Relaxed point defects in B (Pnnm)

Each is one defect in a periodic cell, named by the atoms that it adds and removes. Nearby atoms may have rearranged, and its site needn't be the most stable one. Unless it was free, the lattice is the bulk crystal's, which may come from another functional.

C in place of one B atom (B111C, charge -1), loosely relaxed in HSE06:
112
Lattice="10.0631 0 0 5.0315 -5.5995 -6.9355 5.0315 5.5995 -6.9355" pbc="T T T"
B 18.375 0.493 -11.901
B 11.835 -0.557 -11.842
B 16.829 -0.54 -11.835
B 13.361 0.514 -11.839
B 8.348 -1.239 -11.275
B 13.413 -1.232 -11.258
B 11.774 1.201 -11.263
B 16.817 1.264 -11.341
B 9.274 0.061 -10.486
B 8.351 1.551 -10.527
B 9.211 -2.68 -10.424
B 14.241 -2.695 -10.434
B 11.855 -1.543 -10.395
B 10.917 -0.066 -10.419
B 15.953 0.018 -10.402
B 14.288 0.056 -10.396
B 13.32 1.516 -10.409
B 10.916 2.679 -10.351
B 15.956 2.707 -10.416
B 16.869 -1.46 -10.331
B 15.943 -2.849 -10.225
B 16.884 1.345 -9.656
B 8.393 -1.166 -9.558
B 13.413 -1.231 -9.505
B 11.777 1.198 -9.533
B 8.438 0.635 -9.096
B 11.81 -0.538 -8.964
B 6.919 -0.254 -9.019
B 13.359 0.515 -8.967
B 10.812 -3.303 -8.378
B 9.266 -2.268 -8.38
B 10.825 2.268 -8.375
B 15.866 2.315 -8.441
B 9.295 3.322 -8.373
B 14.322 3.322 -8.373
B 15.861 -3.25 -8.315
B 14.351 -2.236 -8.304
B 9.234 -4.022 -7.804
B 14.281 -4.018 -7.804
B 10.845 -1.562 -7.809
B 14.292 1.545 -7.843
B 9.249 1.564 -7.838
B 5.834 4.019 -7.807
B 10.873 4.008 -7.791
B 5.847 -1.508 -7.514
C 6.656 -0.113 -7.49
B 5.834 1.192 -7.1
B 10.797 -4.32 -6.952
B 8.184 -0.003 -6.977
B 6.727 2.72 -6.982
B 11.717 5.478 -6.964
B 8.399 -5.503 -6.936
B 13.429 -5.512 -6.882
B 5.768 -4.324 -6.925
B 8.347 -2.773 -6.913
B 11.733 -2.829 -6.942
B 13.394 -2.766 -6.905
B 9.262 -1.289 -6.941
B 11.714 -0.116 -6.909
B 13.424 0.078 -6.858
B 10.773 1.261 -6.945
B 11.747 2.725 -6.936
B 8.378 2.819 -6.947
B 13.417 2.798 -6.939
B 9.323 4.304 -6.923
B 14.352 4.289 -6.92
B 6.689 5.476 -6.926
B 6.687 -2.832 -6.829
B 14.352 -1.311 -6.804
B 14.264 -4.067 -6.079
B 9.253 -4.032 -6.065
B 10.838 -1.561 -6.065
B 9.217 1.539 -6.078
B 14.323 1.519 -6.093
B 5.858 3.969 -6.068
B 10.877 4.002 -6.053
B 5.785 -1.667 -5.839
B 5.834 2.172 -5.559
B 10.83 -3.314 -5.521
B 9.277 -2.286 -5.494
B 10.831 2.251 -5.497
B 4.289 3.262 -5.504
B 9.301 3.291 -5.494
B 5.743 -3.389 -5.434
B 4.231 -2.369 -5.426
B 11.802 -0.499 -4.903
B 8.256 0.482 -4.93
B 13.351 0.526 -4.89
B 6.687 -0.626 -4.827
B 3.309 -1.217 -4.312
B 8.319 -1.24 -4.306
B 6.708 1.178 -4.342
B 11.76 1.26 -4.33
B 4.189 -2.659 -3.514
B 9.201 -2.687 -3.487
B 11.819 -1.497 -3.473
B 9.221 0.038 -3.489
B 10.879 -0.021 -3.466
B 3.253 1.535 -3.462
B 8.277 1.516 -3.498
B 6.808 -1.537 -3.376
B 5.854 -0.058 -3.399
B 4.196 0.044 -3.444
B 5.896 2.674 -3.419
B 3.302 -1.226 -2.585
B 8.367 -1.22 -2.568
B 6.743 1.224 -2.592
B 11.761 1.24 -2.582
B 1.724 -0.516 -2.024
B 6.796 -0.51 -1.979
B 3.268 0.525 -2.02
B 8.34 0.547 -2.036

Be in place of one B atom (B111Be, charge +1), loosely relaxed in r2SCAN:
112
Lattice="10.0631 0 0 5.0315 -5.5995 -6.9355 5.0315 5.5995 -6.9355" pbc="T T T"
B 11.798 -0.515 -11.833
B 16.842 -0.519 -11.838
B 13.346 0.529 -11.835
B 18.389 0.527 -11.823
B 8.357 -1.226 -11.262
B 13.381 -1.219 -11.26
B 11.762 1.226 -11.26
B 16.803 1.228 -11.257
B 9.205 -2.692 -10.437
B 14.232 -2.688 -10.404
B 11.83 -1.521 -10.398
B 16.869 -1.532 -10.405
B 9.233 0.035 -10.373
B 10.884 -0.046 -10.384
B 14.267 0.044 -10.394
B 15.917 -0.044 -10.396
B 8.284 1.521 -10.368
B 13.322 1.52 -10.391
B 10.915 2.683 -10.399
B 15.951 2.688 -10.379
B 8.348 -1.245 -9.529
B 13.387 -1.234 -9.528
B 11.769 1.227 -9.525
B 16.789 1.22 -9.523
B 11.809 -0.529 -8.953
B 13.355 0.521 -8.951
B 6.754 -0.569 -8.949
B 8.276 0.491 -8.913
B 10.833 -3.332 -8.381
B 15.847 -3.348 -8.38
B 9.293 -2.291 -8.382
B 14.313 -2.307 -8.38
B 10.833 2.304 -8.388
B 15.857 2.312 -8.378
B 14.317 3.337 -8.376
B 9.302 3.374 -8.386
B 5.82 -1.648 -7.854
B 9.249 -4.027 -7.81
B 14.277 -4.049 -7.809
B 10.888 -1.596 -7.812
B 14.293 1.585 -7.805
B 9.238 1.67 -7.843
B 10.876 4.044 -7.808
B 5.835 4.052 -7.812
B 8.398 -5.471 -6.939
B 13.44 -5.478 -6.941
B 5.771 -4.335 -6.936
B 10.8 -4.328 -6.937
B 6.714 -2.854 -6.935
B 11.752 -2.863 -6.937
B 8.369 -2.755 -6.934
B 13.407 -2.769 -6.936
B 9.348 -1.313 -6.933
B 14.372 -1.28 -6.935
Be 6.587 -0.223 -6.935
B 11.738 -0.119 -6.931
B 13.444 0.113 -6.94
B 8.881 0.267 -6.937
B 5.782 1.349 -6.938
B 10.775 1.257 -6.935
B 6.717 2.79 -6.936
B 11.737 2.763 -6.935
B 13.404 2.84 -6.935
B 8.374 2.903 -6.936
B 14.341 4.323 -6.933
B 9.324 4.351 -6.934
B 6.694 5.492 -6.931
B 11.724 5.486 -6.933
B 9.25 -4.028 -6.059
B 14.277 -4.049 -6.059
B 10.889 -1.597 -6.061
B 14.294 1.583 -6.065
B 10.876 4.044 -6.064
B 5.835 4.051 -6.061
B 5.821 -1.648 -6.019
B 9.238 1.669 -6.025
B 5.785 -3.351 -5.491
B 10.836 -3.337 -5.491
B 4.251 -2.311 -5.491
B 9.297 -2.296 -5.487
B 5.798 2.307 -5.494
B 10.835 2.3 -5.482
B 4.257 3.332 -5.494
B 9.304 3.371 -5.484
B 8.278 0.495 -4.958
B 6.755 -0.566 -4.921
B 11.811 -0.527 -4.917
B 13.357 0.522 -4.921
B 6.725 1.221 -4.351
B 3.324 -1.235 -4.34
B 8.347 -1.244 -4.339
B 11.769 1.226 -4.349
B 4.17 -2.689 -3.475
B 9.205 -2.691 -3.453
B 6.805 -1.531 -3.467
B 11.83 -1.522 -3.472
B 4.204 0.043 -3.477
B 5.854 -0.044 -3.475
B 9.233 0.035 -3.497
B 10.884 -0.047 -3.487
B 3.259 1.519 -3.481
B 8.284 1.522 -3.501
B 5.889 2.688 -3.474
B 10.917 2.681 -3.463
B 3.319 -1.22 -2.607
B 8.357 -1.227 -2.605
B 6.74 1.227 -2.618
B 11.763 1.225 -2.614
B 1.733 -0.518 -2.037
B 6.776 -0.522 -2.032
B 3.281 0.527 -2.036
B 8.324 0.524 -2.048

Be in place of one B atom (B111Be, charge +3), loosely relaxed in r2SCAN:
112
Lattice="10.0631 0 0 5.0315 -5.5995 -6.9355 5.0315 5.5995 -6.9355" pbc="T T T"
B 11.797 -0.524 -11.834
B 16.836 -0.526 -11.828
B 13.338 0.524 -11.837
B 18.381 0.527 -11.826
B 8.35 -1.226 -11.257
B 13.378 -1.223 -11.261
B 11.757 1.221 -11.267
B 16.801 1.22 -11.253
B 9.198 -2.696 -10.435
B 14.229 -2.68 -10.392
B 11.825 -1.525 -10.396
B 16.868 -1.532 -10.388
B 9.234 0.037 -10.382
B 10.879 -0.047 -10.393
B 14.262 0.044 -10.394
B 15.911 -0.047 -10.384
B 8.286 1.529 -10.374
B 13.312 1.52 -10.398
B 10.913 2.684 -10.442
B 15.949 2.683 -10.429
B 8.356 -1.235 -9.529
B 13.377 -1.23 -9.529
B 11.758 1.231 -9.531
B 16.791 1.217 -9.515
B 11.8 -0.523 -8.96
B 13.335 0.515 -8.966
B 6.762 -0.539 -8.924
B 8.297 0.507 -8.921
B 10.831 -3.341 -8.382
B 15.824 -3.329 -8.39
B 9.314 -2.301 -8.412
B 14.303 -2.297 -8.386
B 10.838 2.307 -8.397
B 15.858 2.286 -8.409
B 14.317 3.334 -8.387
B 9.304 3.375 -8.394
B 9.25 1.677 -7.869
B 9.235 -4.032 -7.816
B 14.271 -4.044 -7.812
B 5.782 -1.583 -7.847
B 10.895 -1.602 -7.822
B 14.249 1.563 -7.824
B 5.837 4.035 -7.817
B 10.884 4.037 -7.815
B 8.395 -5.477 -6.938
B 13.446 -5.471 -6.94
B 5.773 -4.332 -6.936
B 10.791 -4.334 -6.936
B 11.748 -2.871 -6.936
B 6.679 -2.816 -6.935
B 13.401 -2.756 -6.935
B 8.377 -2.749 -6.935
B 9.374 -1.336 -6.935
B 14.356 -1.27 -6.934
Be 7.385 -1.005 -6.934
B 11.732 -0.123 -6.931
B 13.416 0.104 -6.938
B 9.015 0.29 -6.941
B 10.754 1.253 -6.936
B 5.652 1.46 -6.938
B 6.722 2.739 -6.938
B 11.737 2.747 -6.935
B 13.403 2.845 -6.934
B 8.38 2.884 -6.936
B 9.317 4.343 -6.934
B 14.351 4.304 -6.935
B 6.696 5.484 -6.932
B 11.714 5.469 -6.93
B 9.235 -4.032 -6.053
B 14.27 -4.045 -6.056
B 10.895 -1.603 -6.051
B 5.838 4.034 -6.056
B 10.884 4.036 -6.058
B 5.783 -1.584 -6.025
B 14.25 1.562 -6.046
B 9.249 1.675 -5.999
B 5.763 -3.333 -5.481
B 10.834 -3.345 -5.488
B 4.242 -2.302 -5.484
B 9.316 -2.303 -5.46
B 5.799 2.278 -5.465
B 10.838 2.302 -5.472
B 4.257 3.33 -5.483
B 9.304 3.371 -5.477
B 6.765 -0.536 -4.947
B 11.802 -0.522 -4.909
B 8.299 0.511 -4.95
B 13.337 0.516 -4.906
B 6.728 1.218 -4.359
B 3.314 -1.232 -4.338
B 8.356 -1.235 -4.34
B 11.757 1.23 -4.343
B 4.168 -2.681 -3.485
B 9.199 -2.696 -3.45
B 6.805 -1.532 -3.486
B 11.826 -1.525 -3.472
B 4.2 0.043 -3.477
B 5.848 -0.048 -3.488
B 9.234 0.036 -3.487
B 10.879 -0.047 -3.477
B 3.25 1.52 -3.474
B 8.285 1.53 -3.493
B 5.886 2.685 -3.424
B 10.915 2.683 -3.422
B 3.316 -1.222 -2.606
B 8.349 -1.227 -2.611
B 6.737 1.218 -2.621
B 11.759 1.221 -2.607
B 1.732 -0.526 -2.035
B 6.77 -0.53 -2.042
B 3.274 0.522 -2.034
B 8.316 0.523 -2.044

Be in place of one B atom (B111Be, atomic moments summing to 0.7 μB), relaxed in r2SCAN:
112
Lattice="10.0631 0 0 5.0315 -5.5995 -6.9355 5.0315 5.5995 -6.9355" pbc="T T T"
B 11.801 -0.516 -11.838
B 16.842 -0.517 -11.846
B 13.348 0.529 -11.84
B 18.386 0.526 -11.83
B 8.359 -1.224 -11.268
B 13.383 -1.223 -11.267
B 11.763 1.228 -11.266
B 16.803 1.23 -11.263
B 9.205 -2.688 -10.425
B 14.234 -2.693 -10.42
B 11.831 -1.521 -10.402
B 16.865 -1.528 -10.416
B 9.23 0.041 -10.38
B 10.885 -0.045 -10.39
B 14.267 0.043 -10.402
B 15.919 -0.047 -10.406
B 8.285 1.517 -10.377
B 13.325 1.52 -10.396
B 10.915 2.684 -10.389
B 15.951 2.687 -10.386
B 8.345 -1.243 -9.536
B 13.388 -1.235 -9.534
B 11.774 1.227 -9.531
B 16.791 1.221 -9.529
B 6.744 -0.571 -8.968
B 11.809 -0.528 -8.96
B 13.357 0.521 -8.957
B 8.284 0.502 -8.922
B 10.83 -3.32 -8.38
B 15.847 -3.339 -8.38
B 9.289 -2.28 -8.38
B 14.316 -2.299 -8.38
B 10.844 2.293 -8.377
B 15.862 2.302 -8.377
B 9.298 3.345 -8.38
B 14.324 3.338 -8.377
B 5.82 -1.627 -7.851
B 9.25 -4.025 -7.809
B 14.277 -4.043 -7.809
B 10.879 -1.576 -7.81
B 9.267 1.625 -7.816
B 14.293 1.584 -7.804
B 5.841 4.049 -7.811
B 10.878 4.041 -7.808
B 8.403 -5.477 -6.942
B 13.438 -5.48 -6.942
B 5.771 -4.329 -6.938
B 10.805 -4.317 -6.938
B 6.713 -2.842 -6.938
B 8.368 -2.753 -6.937
B 11.751 -2.847 -6.938
B 13.404 -2.763 -6.937
B 9.324 -1.286 -6.937
B 14.37 -1.28 -6.936
Be 6.692 -0.207 -6.935
B 11.736 -0.111 -6.933
B 13.443 0.11 -6.942
B 8.627 0.221 -6.943
B 5.784 1.333 -6.939
B 10.82 1.285 -6.938
B 6.723 2.782 -6.938
B 11.757 2.775 -6.937
B 8.379 2.877 -6.937
B 13.411 2.852 -6.937
B 9.326 4.338 -6.936
B 14.351 4.327 -6.936
B 6.697 5.495 -6.932
B 11.726 5.493 -6.934
B 9.25 -4.025 -6.063
B 14.276 -4.043 -6.063
B 10.88 -1.577 -6.067
B 9.266 1.624 -6.056
B 14.294 1.583 -6.069
B 5.841 4.049 -6.065
B 10.878 4.041 -6.068
B 5.82 -1.627 -6.026
B 5.786 -3.342 -5.495
B 10.833 -3.324 -5.495
B 4.255 -2.304 -5.494
B 9.292 -2.284 -5.494
B 5.802 2.298 -5.498
B 10.845 2.289 -5.497
B 4.264 3.333 -5.497
B 9.3 3.341 -5.494
B 8.287 0.506 -4.953
B 6.745 -0.568 -4.907
B 11.811 -0.525 -4.915
B 13.359 0.524 -4.918
B 3.324 -1.236 -4.338
B 8.344 -1.243 -4.336
B 6.728 1.221 -4.348
B 11.774 1.228 -4.346
B 4.171 -2.694 -3.464
B 9.206 -2.687 -3.461
B 6.802 -1.528 -3.459
B 11.831 -1.521 -3.473
B 4.204 0.042 -3.473
B 5.856 -0.047 -3.469
B 9.231 0.04 -3.495
B 10.885 -0.045 -3.484
B 3.262 1.52 -3.477
B 8.285 1.517 -3.496
B 5.889 2.686 -3.477
B 10.916 2.683 -3.474
B 3.321 -1.224 -2.605
B 8.359 -1.225 -2.604
B 6.74 1.23 -2.614
B 11.764 1.228 -2.611
B 1.736 -0.519 -2.037
B 6.777 -0.52 -2.029
B 3.283 0.526 -2.035
B 8.321 0.523 -2.045

Be in place of one B atom (B111Be, charge +2, atomic moments summing to 0.8 μB), loosely relaxed in r2SCAN:
112
Lattice="10.0631 0 0 5.0315 -5.5995 -6.9355 5.0315 5.5995 -6.9355" pbc="T T T"
B 11.798 -0.517 -11.832
B 16.841 -0.519 -11.833
B 13.343 0.526 -11.838
B 18.386 0.528 -11.819
B 8.354 -1.226 -11.253
B 13.38 -1.22 -11.26
B 11.761 1.224 -11.263
B 16.804 1.227 -11.257
B 9.203 -2.693 -10.422
B 14.23 -2.684 -10.402
B 11.829 -1.522 -10.397
B 16.867 -1.532 -10.395
B 9.234 0.034 -10.371
B 10.882 -0.046 -10.386
B 14.264 0.045 -10.396
B 15.914 -0.041 -10.395
B 8.284 1.525 -10.362
B 13.319 1.52 -10.397
B 10.915 2.681 -10.41
B 15.95 2.687 -10.403
B 8.351 -1.241 -9.522
B 13.384 -1.232 -9.528
B 11.766 1.228 -9.528
B 16.785 1.223 -9.523
B 11.806 -0.528 -8.955
B 13.347 0.519 -8.958
B 6.753 -0.55 -8.942
B 8.283 0.493 -8.905
B 10.834 -3.335 -8.38
B 15.845 -3.343 -8.382
B 9.298 -2.293 -8.383
B 14.31 -2.306 -8.383
B 10.836 2.306 -8.393
B 15.85 2.308 -8.395
B 14.313 3.341 -8.383
B 9.305 3.376 -8.391
B 5.81 -1.636 -7.852
B 9.244 1.675 -7.851
B 9.248 -4.03 -7.811
B 14.276 -4.049 -7.813
B 10.896 -1.602 -7.813
B 14.268 1.581 -7.814
B 5.836 4.049 -7.816
B 10.884 4.042 -7.812
B 8.401 -5.463 -6.939
B 13.454 -5.461 -6.94
B 5.781 -4.336 -6.936
B 10.806 -4.332 -6.937
B 11.754 -2.87 -6.936
B 6.713 -2.837 -6.934
B 8.373 -2.753 -6.934
B 13.406 -2.767 -6.936
B 9.362 -1.321 -6.934
B 14.365 -1.281 -6.935
Be 6.675 -0.25 -6.931
B 11.736 -0.125 -6.93
B 13.433 0.106 -6.94
B 8.946 0.266 -6.939
B 10.769 1.254 -6.936
B 5.722 1.392 -6.942
B 6.716 2.766 -6.938
B 11.736 2.754 -6.935
B 13.405 2.847 -6.934
B 8.378 2.899 -6.936
B 14.342 4.313 -6.934
B 9.318 4.351 -6.935
B 6.694 5.479 -6.932
B 11.719 5.471 -6.931
B 9.248 -4.032 -6.058
B 14.275 -4.049 -6.054
B 10.896 -1.603 -6.06
B 14.27 1.579 -6.057
B 5.838 4.047 -6.057
B 10.884 4.042 -6.061
B 5.809 -1.637 -6.019
B 9.244 1.674 -6.017
B 5.784 -3.346 -5.49
B 10.837 -3.34 -5.491
B 4.248 -2.31 -5.488
B 9.301 -2.298 -5.487
B 5.792 2.298 -5.48
B 10.837 2.301 -5.477
B 4.253 3.335 -5.486
B 9.304 3.373 -5.481
B 8.285 0.498 -4.966
B 6.756 -0.549 -4.928
B 11.809 -0.526 -4.916
B 13.351 0.52 -4.914
B 6.723 1.223 -4.351
B 3.322 -1.234 -4.339
B 8.352 -1.241 -4.344
B 11.766 1.227 -4.346
B 4.168 -2.685 -3.474
B 9.203 -2.693 -3.47
B 6.804 -1.532 -3.477
B 11.829 -1.523 -3.473
B 4.203 0.044 -3.475
B 5.852 -0.041 -3.477
B 9.235 0.034 -3.497
B 10.884 -0.047 -3.485
B 3.257 1.52 -3.476
B 8.284 1.526 -3.504
B 5.888 2.688 -3.45
B 10.916 2.68 -3.448
B 3.318 -1.22 -2.608
B 8.355 -1.227 -2.614
B 6.74 1.226 -2.617
B 11.763 1.223 -2.611
B 8.322 0.524 -2.051
B 1.734 -0.52 -2.038
B 6.777 -0.522 -2.036
B 3.279 0.523 -2.034

Be in place of one B atom (B279Be, charge -1), relaxed in r2SCAN:
280
Lattice="-10.0631 5.5995 6.9355 -10.0631 5.5995 -6.9355 -5.0315 -11.1991 6.9355" pbc="T T T"
B -11.812 6.113 -4.912
B -11.773 4.365 -4.333
B -13.387 6.827 -4.337
B -9.208 2.694 -3.464
B -10.917 2.898 -3.454
B -5.884 2.91 -3.469
B -13.327 4.082 -3.462
B -8.29 4.085 -3.468
B -10.89 5.639 -3.467
B -11.835 1.503 -3.436
B -13.401 1.222 -2.588
B -8.353 1.233 -2.596
B -11.77 4.373 -2.595
B -13.387 6.829 -2.598
B -13.38 -0.563 -2.025
B -11.842 0.495 -1.956
B -6.776 0.523 -2.02
B -13.35 5.085 -2.019
B -11.81 6.12 -2.019
B -14.334 2.293 -1.441
B -9.275 2.296 -1.443
B -4.258 2.282 -1.447
B -15.871 3.333 -1.447
B -10.826 3.329 -1.447
B -14.325 7.883 -1.448
B -14.305 -1.612 -0.904
B -9.241 -1.577 -0.868
B -15.908 1.594 -0.866
B -10.837 1.605 -0.87
B -5.835 1.575 -0.869
B -14.287 4.043 -0.868
B -9.245 4.041 -0.869
B -15.904 7.175 -0.87
B -14.353 -4.327 0
B -13.41 -2.836 0
B -8.366 -2.847 0
B -11.754 -2.745 0
B -15.822 -1.284 0
B -10.788 -1.274 -0.001
B -5.773 -1.285 0
Be -13.401 -0.156 -0.001
B -8.39 -0.106 0.001
B -3.37 -0.111 0.001
B -16.747 0.109 -0.001
B -6.684 0.111 -0.001
B -1.659 0.107 -0.001
B -11.564 0.186 -0.005
B -14.376 1.325 0
B -9.289 1.301 0.001
B -4.283 1.285 0
B -13.406 2.767 0
B -8.355 2.779 0
B -16.793 2.86 0
B -11.746 2.858 0
B -6.708 2.851 0
B -15.842 4.328 0
B -10.801 4.328 0
B -13.434 5.497 0.001
B -16.761 5.717 -0.001
B -11.724 5.716 -0.001
B -14.349 6.89 0
B -18.438 8.355 0
B -16.785 8.446 0
B -15.91 -4.043 0.868
B -10.872 -4.023 0.868
B -14.304 -1.612 0.904
B -9.241 -1.576 0.868
B -4.221 -1.574 0.87
B -15.908 1.593 0.866
B -10.839 1.605 0.871
B -5.835 1.575 0.869
B -14.287 4.043 0.868
B -9.246 4.041 0.87
B -15.904 7.175 0.87
B -19.319 9.625 0.87
B -14.336 -3.333 1.447
B -9.292 -3.316 1.448
B -15.866 -2.298 1.447
B -10.831 -2.278 1.447
B -5.798 -2.281 1.449
B -14.335 2.292 1.441
B -9.276 2.296 1.443
B -4.258 2.282 1.447
B -15.871 3.333 1.447
B -10.826 3.329 1.447
B -19.36 7.879 1.448
B -14.326 7.884 1.448
B -20.899 8.915 1.449
B -4.257 -3.321 1.452
B -13.347 -6.119 2.021
B -11.81 -5.077 2.022
B -6.776 -5.08 2.022
B -13.38 -0.563 2.025
B -18.375 -0.518 2.02
B -8.313 -0.517 2.016
B -3.286 -0.523 2.024
B -16.836 0.52 2.015
B -11.84 0.496 1.957
B -6.776 0.522 2.02
B -18.385 5.084 2.026
B -13.35 5.084 2.019
B -16.845 6.122 2.022
B -11.81 6.12 2.019
B -11.768 -6.826 2.598
B -13.391 -4.372 2.598
B -8.354 -4.37 2.599
B -3.318 -4.368 2.61
B -16.8 -1.232 2.597
B -11.778 -1.248 2.6
B -6.737 -1.226 2.597
B -18.415 1.229 2.597
B -13.4 1.222 2.588
B -8.354 1.233 2.596
B -16.805 4.376 2.599
B -11.77 4.373 2.595
B -18.423 6.83 2.601
B -13.388 6.829 2.598
B -10.898 0.043 3.443
B -11.835 1.503 3.437
B -14.238 2.685 3.45
B -8.291 -7.113 3.468
B -14.267 -5.642 3.469
B -10.888 -5.556 3.467
B -9.234 -5.64 3.468
B -5.855 -5.559 3.467
B -4.202 -5.649 3.463
B -16.866 -4.087 3.47
B -11.831 -4.082 3.468
B -6.799 -4.085 3.47
B -19.27 -2.907 3.469
B -14.245 -2.909 3.473
B -9.208 -2.908 3.469
B -4.176 -2.914 3.488
B -15.95 -2.696 3.466
B -10.916 -2.688 3.464
B -5.883 -2.69 3.472
B -18.354 -1.514 3.468
B -13.324 -1.519 3.48
B -8.294 -1.512 3.465
B -20.951 0.044 3.468
B -19.297 -0.04 3.467
B -15.918 0.04 3.468
B -14.265 -0.049 3.472
B -9.242 -0.039 3.457
B -5.859 0.045 3.468
B -4.206 -0.042 3.469
B -16.861 1.515 3.465
B -6.802 1.518 3.467
B -19.271 2.692 3.469
B -9.208 2.694 3.466
B -20.979 2.912 3.469
B -15.946 2.91 3.461
B -10.917 2.899 3.452
B -5.884 2.91 3.466
B -18.357 4.087 3.471
B -13.327 4.082 3.462
B -8.29 4.085 3.468
B -20.962 5.643 3.493
B -19.305 5.56 3.479
B -15.922 5.644 3.467
B -14.269 5.558 3.466
B -10.89 5.639 3.467
B -16.865 7.118 3.468
B -11.767 -6.826 4.337
B -6.736 -6.831 4.339
B -13.387 -4.37 4.339
B -8.352 -4.37 4.338
B -16.801 -1.229 4.336
B -11.76 -1.228 4.333
B -6.742 -1.223 4.337
B -18.416 1.23 4.337
B -13.38 1.232 4.326
B -8.36 1.23 4.334
B -21.841 4.352 4.335
B -16.8 4.373 4.338
B -11.772 4.365 4.334
B -13.387 6.827 4.337
B -13.344 -6.115 4.913
B -8.312 -6.117 4.916
B -11.807 -5.078 4.915
B -6.773 -5.079 4.92
B -18.378 -0.517 4.914
B -13.341 -0.516 4.923
B -8.322 -0.515 4.91
B -21.874 0.523 4.914
B -16.839 0.519 4.914
B -11.808 0.518 4.904
B -6.782 0.523 4.914
B -18.376 5.082 4.919
B -13.349 5.076 4.912
B -11.812 6.113 4.912
B -4.273 -8.933 5.488
B -10.826 -7.877 5.488
B -5.803 -7.898 5.489
B -14.325 -3.32 5.489
B -9.291 -3.315 5.488
B -20.895 -2.278 5.488
B -15.862 -2.28 5.488
B -10.83 -2.276 5.487
B -19.354 2.283 5.488
B -14.32 2.278 5.483
B -9.297 2.279 5.488
B -20.893 3.321 5.488
B -15.861 3.319 5.487
B -10.835 3.316 5.486
B -5.847 -9.642 6.068
B -9.249 -7.169 6.066
B -15.903 -4.026 6.066
B -10.869 -4.024 6.066
B -19.317 -1.569 6.065
B -14.285 -1.571 6.066
B -9.257 -1.566 6.065
B -20.935 1.577 6.068
B -15.897 1.571 6.065
B -10.876 1.569 6.061
B -14.283 4.025 6.065
B -9.256 4.025 6.065
B -8.371 -8.441 6.935
B -6.722 -8.362 6.936
B -10.799 -6.879 6.935
B -13.426 -5.702 6.937
B -8.395 -5.703 6.937
B -11.716 -5.486 6.934
B -14.349 -4.313 6.936
B -9.314 -4.312 6.936
B -18.436 -2.839 6.935
B -16.783 -2.754 6.936
B -13.405 -2.841 6.935
B -11.751 -2.754 6.936
B -8.376 -2.834 6.935
B -20.87 -1.28 6.935
B -15.837 -1.283 6.935
B -10.809 -1.282 6.935
B -23.494 -0.113 6.937
B -18.463 -0.106 6.937
B -13.425 -0.106 6.937
B -8.405 -0.105 6.937
B -21.784 0.115 6.934
B -16.754 0.109 6.934
B -11.728 0.106 6.934
B -19.378 1.286 6.936
B -14.345 1.283 6.936
B -9.323 1.284 6.936
B -16.778 2.84 6.936
B -13.404 2.754 6.935
B -11.753 2.84 6.936
B -10.81 4.311 6.935
B -9.249 -7.169 7.805
B -15.903 -4.026 7.805
B -10.869 -4.024 7.805
B -19.317 -1.569 7.805
B -14.286 -1.571 7.805
B -9.257 -1.567 7.806
B -15.898 1.571 7.806
B -10.877 1.569 7.81
B -10.826 -7.877 8.383
B -14.325 -3.32 8.382
B -9.291 -3.315 8.383
B -20.895 -2.277 8.383
B -15.863 -2.28 8.384
B -10.831 -2.276 8.384
B -13.34 -0.516 8.948
B -13.344 -6.115 8.958
B -11.807 -5.078 8.957
B -18.379 -0.517 8.956
B -11.808 0.518 8.968
B -11.767 -6.826 9.534
B -13.387 -4.37 9.532
B -16.801 -1.229 9.534
B -11.76 -1.228 9.538
B -14.267 -5.642 10.402
B -16.866 -4.087 10.401
B -11.831 -4.083 10.403
B -19.27 -2.907 10.404
B -14.245 -2.909 10.4
B -15.95 -2.695 10.402
B -13.324 -1.519 10.391
B -11.768 -6.826 11.273
B -13.391 -4.372 11.273
B -13.347 -6.119 11.85
